Relaxed structures: InAs/AlAs0.5625Sb0.4375 on InP(001)

Each layer is strained to the substrate's lattice, and an alloy is one quasirandom cell.

A superlattice of the two layers (Al24As39In24Sb9), relaxed in r2SCAN:
96
Lattice="8.3226 0 0 0 8.3226 0 0 0 36.5412" pbc="T T T"
In 8.317 0.008 0.695
In 0.021 4.152 0.737
In 4.167 0.074 0.76
In 4.14 4.095 0.803
As 2.063 0.014 2.315
As 6.261 0.016 2.321
As 6.26 4.148 2.33
As 2.062 4.147 2.369
In 2.062 2.067 3.942
In 6.263 2.081 3.933
In 6.243 6.244 3.903
In 2.08 6.255 3.911
As 4.165 2.077 5.502
As 8.321 2.077 5.538
As 4.164 6.246 5.496
As 8.321 6.246 5.5
In 0 4.171 7.101
In 4.162 4.163 7.088
In 4.163 8.321 7.093
In 8.322 8.314 7.106
As 2.085 4.164 8.684
As 6.239 4.164 8.683
As 2.084 8.32 8.685
As 6.239 8.32 8.684
In 2.082 2.081 10.273
In 6.242 2.079 10.269
In 2.083 6.242 10.276
In 6.241 6.244 10.272
As 4.165 2.076 11.86
As 8.32 2.076 11.86
As 4.165 6.247 11.857
As 8.32 6.246 11.861
In 4.173 4.165 13.436
In 8.311 4.161 13.442
In 0.003 0 13.458
In 4.16 8.32 13.454
As 2.084 4.169 14.997
As 6.238 4.169 15.043
As 2.085 8.315 15.049
As 6.24 8.315 15.046
In 2.104 2.109 16.591
In 6.223 2.081 16.619
In 2.078 6.213 16.621
In 6.244 6.242 16.649
As 0.016 2.106 18.179
As 4.149 2.1 18.239
As 0.013 6.221 18.24
As 4.146 6.217 18.239
Al 0.086 0.029 19.504
Al 4.065 8.318 19.544
Al 0 4.134 19.593
Al 4.164 4.161 19.631
As 2.059 0.018 20.976
Sb 6.255 0.01 21.022
As 2.065 4.145 20.974
As 6.261 4.138 21.021
Al 2.002 6.237 22.318
Al 2.071 2.089 22.387
Al 6.244 2.172 22.536
Al 6.35 6.135 22.472
As 0.054 2.096 23.841
As 4.1 2.101 23.842
As 0.072 6.224 23.855
Sb 4.12 6.23 23.895
Al 0.1 0.009 25.221
Al 0.115 4.151 25.242
Al 4.05 0.132 25.338
Al 4.034 4.037 25.361
As 2.036 0.04 26.774
Sb 6.274 0.047 26.776
As 2.034 4.12 26.779
Sb 6.273 4.119 26.779
Al 2.068 6.228 28.105
Al 1.977 2.096 28.224
Al 6.236 6.246 28.317
Al 6.377 2.081 28.44
As 0.084 2.105 29.819
Sb 4.112 2.096 29.812
Sb 0.061 6.228 29.816
Sb 4.085 6.219 29.818
Al 0.126 0.119 31.267
Al 0.036 4.051 31.349
Al 4.018 0.002 31.387
Al 4.136 4.151 31.464
As 2.028 0.04 32.837
Sb 6.274 0.028 32.766
As 2.043 4.124 32.821
As 6.285 4.111 32.766
Al 1.957 6.234 34.145
Al 6.382 6.128 34.193
Al 2.071 2.093 34.269
Al 6.242 2.171 34.314
As 0.007 2.102 35.646
As 4.147 2.106 35.641
Sb 4.157 6.224 35.598
As 0.02 6.218 35.651
